Relaxed structures from a DFT study of HfBr4 adsorbed on amorphous HfO2 with 6.7 OH per nm²

They can include metastable forms and reference structures, such as a clean host or a free molecule. Learned potentials proposed many of the starting structures, and made any amorphous part.

A slab (Br4H14Hf29O63), relaxed in r2SCAN+rVV10 with the first 49 atoms held:
110
Lattice="11.0452 0 0 -0.3012 10.8186 0 0 0 34" pbc="T T F"
H 3.936 6.808 5
O 4.146 7.473 5.655
H 0.503 1.544 6.021
H 2.618 3.776 6.006
O 1.034 0.885 6.479
O 1.971 3.436 6.627
H 6.892 8.544 6.691
O 1.544 9.102 6.869
O 9.528 8.735 7.066
Hf 3.057 7.979 7.209
H 4.377 10.627 7.22
O 2.018 6.307 7.3
O 4.565 9.685 7.311
O 6.901 8.257 7.61
Hf -0.088 9.996 7.559
O 10.165 4.413 7.75
Hf 2.333 1.742 7.914
O 4.261 1.958 7.916
Hf 1.026 4.792 7.981
H 6.879 6.044 7.958
O 9.872 0.572 8.287
O 6.962 5.309 8.578
O 7.571 2.533 8.751
Hf 8.725 8.243 8.782
O 1.72 0.124 8.932
Hf 5.617 9.168 9.042
O 1.548 3.061 9.13
Hf 8.717 4.309 9.109
O 3.958 7.954 9.117
Hf 5.618 2.347 9.356
O 9.403 6.454 9.389
O 10.53 9.066 9.431
O 5.564 0.263 9.567
Hf 8.797 1.012 9.78
O 7.66 9.826 9.836
O 0.983 5.385 9.872
O 5.046 4.194 9.951
O 6.887 7.56 9.973
O 9.74 2.813 10.215
Hf 6.206 5.764 10.69
O 1.466 8.172 10.661
Hf 0.733 10.249 10.7
Hf -0.152 6.857 10.828
Hf 0.517 3.438 10.92
O 7.726 4.499 10.956
O 4.279 2.079 11.061
O 6.846 1.814 11.203
Hf 3.387 7.977 11.179
O 5.192 9.052 11.168
O 9.952 0.169 11.262
O 0.977 1.476 11.332
O 4.178 6.118 11.329
Hf 5.163 0.305 11.644
O 10.293 5.038 11.583
O 2.8 10.181 11.554
Hf 4.016 4.005 11.753
O 9.4 8.114 11.799
Hf 7.382 8.685 11.766
O 2.084 3.86 12.161
O 6.781 6.847 12.487
O 6.692 10.448 12.515
Hf 7.476 3.119 12.605
O 5.765 4.242 12.59
O 0.451 9.913 12.727
O 0.404 6.867 12.894
Hf 10.781 1.064 12.982
O -0.084 3.152 13.213
O 3.029 8.121 13.246
O 8.85 1.725 13.281
O 4.429 0.188 13.536
Hf 10.23 5.152 13.566
O 8.277 4.705 13.766
Hf 10.158 8.61 13.754
Hf 2.253 10.102 13.762
H 5.769 4.86 13.853
O 7.897 8.74 13.897
O 6.52 1.861 14.038
O 3.198 5.21 13.977
O 1.563 1.234 14.059
Hf 7.908 0.142 14.17
Hf 1.84 3.324 14.16
O 3.882 2.891 14.308
Hf 7.445 6.628 14.402
Hf 1.92 6.817 14.364
O 9.613 10.52 14.377
O 9.476 6.845 14.542
O 0.753 5.048 14.803
O 5.847 5.301 14.786
O 0.99 8.624 14.846
Hf 4.916 1.369 15.109
Hf 4.164 4.703 15.727
H 5.949 8.532 15.65
O 3.129 10.707 15.686
O 6.591 0.046 15.805
O 6.248 7.638 15.866
O 2.981 6.47 16.138
O 2.381 3.595 16.239
H 2.718 10.516 16.535
O 5.139 2.916 16.57
H 6.491 10.421 16.649
H 1.707 4.113 16.695
H 3.164 7.044 16.899
H 5.957 3.071 17.055
Br 8.2 5.536 17.06
O 5.022 5.555 17.52
Hf 6.323 7.198 17.948
Br 4.241 8.708 18.249
Br 7.955 9.194 18.157
H 5.028 4.984 18.299
Br 6.489 6.329 20.306

A slab (Br4H14Hf29O63), relaxed in r2SCAN+rVV10 with the first 49 atoms held:
110
Lattice="11.0452 0 0 -0.3012 10.8186 0 0 0 34" pbc="T T F"
H 3.936 6.808 5
O 4.146 7.473 5.655
H 0.503 1.544 6.021
H 2.618 3.776 6.006
O 1.034 0.885 6.479
O 1.971 3.436 6.627
H 6.892 8.544 6.691
O 1.544 9.102 6.869
O 9.528 8.735 7.066
Hf 3.057 7.979 7.209
H 4.377 10.627 7.22
O 2.018 6.307 7.3
O 4.565 9.685 7.311
O 6.901 8.257 7.61
Hf -0.088 9.996 7.559
O 10.165 4.413 7.75
Hf 2.333 1.742 7.914
O 4.261 1.958 7.916
Hf 1.026 4.792 7.981
H 6.879 6.044 7.958
O 9.872 0.572 8.287
O 6.962 5.309 8.578
O 7.571 2.533 8.751
Hf 8.725 8.243 8.782
O 1.72 0.124 8.932
Hf 5.617 9.168 9.042
O 1.548 3.061 9.13
Hf 8.717 4.309 9.109
O 3.958 7.954 9.117
Hf 5.618 2.347 9.356
O 9.403 6.454 9.389
O 10.53 9.066 9.431
O 5.564 0.263 9.567
Hf 8.797 1.012 9.78
O 7.66 9.826 9.836
O 0.983 5.385 9.872
O 5.046 4.194 9.951
O 6.887 7.56 9.973
O 9.74 2.813 10.215
Hf 6.206 5.764 10.69
O 1.466 8.172 10.661
Hf 0.733 10.249 10.7
Hf -0.152 6.857 10.828
Hf 0.517 3.438 10.92
O 7.726 4.499 10.956
O 4.279 2.079 11.061
O 6.846 1.814 11.203
Hf 3.387 7.977 11.179
O 5.192 9.052 11.168
O 9.947 0.174 11.263
O 0.979 1.477 11.334
O 4.171 6.115 11.331
Hf 5.184 0.309 11.646
O 10.286 5.038 11.575
O 2.79 10.172 11.55
Hf 4.018 3.999 11.755
O 9.403 8.105 11.8
Hf 7.381 8.675 11.77
O 2.081 3.876 12.163
O 6.769 6.852 12.489
O 6.694 10.439 12.536
Hf 7.467 3.12 12.615
O 5.763 4.258 12.597
O 0.442 9.906 12.725
O 0.408 6.863 12.894
Hf 10.766 1.063 12.977
O 10.95 3.154 13.203
O 8.836 1.722 13.309
O 3.025 8.115 13.255
O 4.407 0.172 13.517
Hf 10.214 5.15 13.553
Hf 2.24 10.094 13.747
O 8.269 4.703 13.801
Hf 10.146 8.61 13.76
H 5.764 4.88 13.872
O 7.924 8.736 13.888
O 6.489 1.862 14
O 3.176 5.22 13.999
O 1.555 1.236 14.061
Hf 7.904 0.127 14.202
Hf 1.819 3.321 14.151
O 3.873 2.917 14.28
Hf 7.437 6.655 14.442
Hf 1.898 6.823 14.364
O 9.619 10.526 14.355
O 9.487 6.832 14.556
O 0.724 5.051 14.812
O 5.83 5.311 14.812
O 0.982 8.619 14.857
Hf 4.896 1.359 15.076
H 5.355 8.221 15.569
Hf 4.143 4.668 15.708
O 3.13 10.665 15.678
O 6.538 0.132 15.792
O 6.164 7.756 15.805
O 3.031 6.493 16.137
O 2.335 3.594 16.226
O 5.04 2.863 16.544
H 2.653 10.571 16.508
O 7.872 6.196 16.576
H 6.201 10.349 16.554
H 1.659 4.123 16.663
H 8.786 5.982 16.784
H 3.113 6.962 16.974
Br 8.698 9.323 17.336
H 5.557 2.946 17.35
Hf 6.899 7.543 17.782
Br 5.065 5.479 18.198
Br 5.019 9.211 18.411
Br 7.915 6.819 19.961

A slab (Br4H14Hf29O63), relaxed in r2SCAN+rVV10 with the first 49 atoms held:
110
Lattice="11.0452 0 0 -0.3012 10.8186 0 0 0 34" pbc="T T F"
H 3.936 6.808 5
O 4.146 7.473 5.655
H 0.503 1.544 6.021
H 2.618 3.776 6.006
O 1.034 0.885 6.479
O 1.971 3.436 6.627
H 6.892 8.544 6.691
O 1.544 9.102 6.869
O 9.528 8.735 7.066
Hf 3.057 7.979 7.209
H 4.377 10.627 7.22
O 2.018 6.307 7.3
O 4.565 9.685 7.311
O 6.901 8.257 7.61
Hf -0.088 9.996 7.559
O 10.165 4.413 7.75
Hf 2.333 1.742 7.914
O 4.261 1.958 7.916
Hf 1.026 4.792 7.981
H 6.879 6.044 7.958
O 9.872 0.572 8.287
O 6.962 5.309 8.578
O 7.571 2.533 8.751
Hf 8.725 8.243 8.782
O 1.72 0.124 8.932
Hf 5.617 9.168 9.042
O 1.548 3.061 9.13
Hf 8.717 4.309 9.109
O 3.958 7.954 9.117
Hf 5.618 2.347 9.356
O 9.403 6.454 9.389
O 10.53 9.066 9.431
O 5.564 0.263 9.567
Hf 8.797 1.012 9.78
O 7.66 9.826 9.836
O 0.983 5.385 9.872
O 5.046 4.194 9.951
O 6.887 7.56 9.973
O 9.74 2.813 10.215
Hf 6.206 5.764 10.69
O 1.466 8.172 10.661
Hf 0.733 10.249 10.7
Hf -0.152 6.857 10.828
Hf 0.517 3.438 10.92
O 7.726 4.499 10.956
O 4.279 2.079 11.061
O 6.846 1.814 11.203
Hf 3.387 7.977 11.179
O 5.192 9.052 11.168
O 9.952 0.169 11.263
O 0.977 1.476 11.332
O 4.179 6.118 11.329
Hf 5.163 0.305 11.644
O 10.293 5.038 11.583
O 2.8 10.181 11.554
Hf 4.016 4.004 11.754
O 9.4 8.114 11.799
Hf 7.382 8.685 11.766
O 2.084 3.86 12.161
O 6.782 6.847 12.487
O 6.692 10.448 12.515
Hf 7.476 3.119 12.605
O 5.765 4.242 12.589
O 0.451 9.913 12.727
O 0.405 6.867 12.894
Hf 10.781 1.064 12.982
O -0.084 3.152 13.213
O 3.029 8.121 13.246
O 8.85 1.726 13.282
O 4.429 0.189 13.535
Hf 10.23 5.152 13.566
O 8.278 4.705 13.766
Hf 10.158 8.61 13.754
Hf 2.253 10.102 13.762
H 5.768 4.863 13.853
O 7.897 8.74 13.898
O 6.52 1.861 14.037
O 3.197 5.211 13.976
O 1.563 1.234 14.059
Hf 7.908 0.143 14.171
Hf 1.84 3.324 14.16
O 3.882 2.891 14.306
Hf 7.446 6.629 14.402
Hf 1.921 6.817 14.364
O 9.612 10.52 14.377
O 9.477 6.845 14.542
O 0.753 5.048 14.803
O 5.847 5.303 14.786
O 0.99 8.624 14.846
Hf 4.916 1.37 15.108
Hf 4.164 4.704 15.726
H 5.945 8.53 15.651
O 3.131 10.706 15.686
O 6.592 0.049 15.806
O 6.249 7.639 15.867
O 2.982 6.47 16.137
O 2.382 3.595 16.238
H 2.724 10.512 16.536
O 5.142 2.918 16.567
H 1.708 4.112 16.696
H 6.488 10.422 16.65
H 3.166 7.043 16.9
H 5.963 3.075 17.046
Br 8.2 5.537 17.06
O 5.021 5.554 17.52
Hf 6.322 7.197 17.949
Br 4.239 8.706 18.248
Br 7.953 9.194 18.163
H 5.024 4.982 18.299
Br 6.488 6.326 20.306

A slab (Br4H14Hf29O63), relaxed in r2SCAN+rVV10 with the first 49 atoms held:
110
Lattice="11.0452 0 0 -0.3012 10.8186 0 0 0 34" pbc="T T F"
H 3.936 6.808 5
O 4.146 7.473 5.655
H 0.503 1.544 6.021
H 2.618 3.776 6.006
O 1.034 0.885 6.479
O 1.971 3.436 6.627
H 6.892 8.544 6.691
O 1.544 9.102 6.869
O 9.528 8.735 7.066
Hf 3.057 7.979 7.209
H 4.377 10.627 7.22
O 2.018 6.307 7.3
O 4.565 9.685 7.311
O 6.901 8.257 7.61
Hf -0.088 9.996 7.559
O 10.165 4.413 7.75
Hf 2.333 1.742 7.914
O 4.261 1.958 7.916
Hf 1.026 4.792 7.981
H 6.879 6.044 7.958
O 9.872 0.572 8.287
O 6.962 5.309 8.578
O 7.571 2.533 8.751
Hf 8.725 8.243 8.782
O 1.72 0.124 8.932
Hf 5.617 9.168 9.042
O 1.548 3.061 9.13
Hf 8.717 4.309 9.109
O 3.958 7.954 9.117
Hf 5.618 2.347 9.356
O 9.403 6.454 9.389
O 10.53 9.066 9.431
O 5.564 0.263 9.567
Hf 8.797 1.012 9.78
O 7.66 9.826 9.836
O 0.983 5.385 9.872
O 5.046 4.194 9.951
O 6.887 7.56 9.973
O 9.74 2.813 10.215
Hf 6.206 5.764 10.69
O 1.466 8.172 10.661
Hf 0.733 10.249 10.7
Hf -0.152 6.857 10.828
Hf 0.517 3.438 10.92
O 7.726 4.499 10.956
O 4.279 2.079 11.061
O 6.846 1.814 11.203
Hf 3.387 7.977 11.179
O 5.192 9.052 11.168
O 9.965 0.169 11.25
O 0.983 1.476 11.332
O 4.155 6.11 11.307
Hf 5.151 0.296 11.644
O 10.339 5.037 11.629
O 2.799 10.195 11.554
Hf 4.008 4.016 11.754
Hf 7.394 8.688 11.755
O 9.398 8.071 11.864
O 2.084 3.842 12.165
O 6.682 6.9 12.422
O 6.713 10.438 12.522
Hf 7.468 3.121 12.584
O 5.764 4.255 12.583
O 0.449 9.888 12.735
Hf 10.8 1.074 12.98
O 0.351 6.877 12.974
O 3.04 8.116 13.22
O 8.863 1.757 13.258
O -0.052 3.155 13.254
O 4.46 0.14 13.547
O 8.271 4.847 13.603
Hf 10.287 5.096 13.634
H 5.681 5.033 13.76
Hf 10.207 8.603 13.848
Hf 2.26 10.101 13.765
O 7.917 8.667 13.925
O 6.551 1.859 14.044
O 3.252 5.187 13.956
O 1.587 1.219 14.059
Hf 7.922 0.164 14.162
Hf 1.904 3.336 14.188
O 3.921 2.864 14.305
Hf 7.474 6.601 14.277
O 9.614 10.531 14.306
Hf 1.998 6.798 14.377
O 5.806 5.486 14.681
O 0.869 5.07 14.783
O 9.542 6.777 14.877
O 1.045 8.634 14.855
Hf 4.936 1.348 15.104
O 3.133 10.711 15.718
O 6.609 0.046 15.797
Hf 4.268 4.697 15.777
O 3.204 6.556 16.057
O 2.458 3.645 16.26
O 7.34 6.758 16.346
Br 9.348 3.952 16.399
H 6.312 10.128 16.418
O 5.214 2.882 16.545
H 2.551 10.72 16.485
H 1.784 4.147 16.746
H 6.535 6.36 16.813
H 3.169 6.946 16.936
H 5.978 2.991 17.119
Hf 9.282 6.552 17.074
Br 9.442 9.125 17.12
O 5.236 5.549 17.359
Br 0.655 6.362 17.934
H 5.583 5.165 18.168
Br 8.197 6.072 19.301
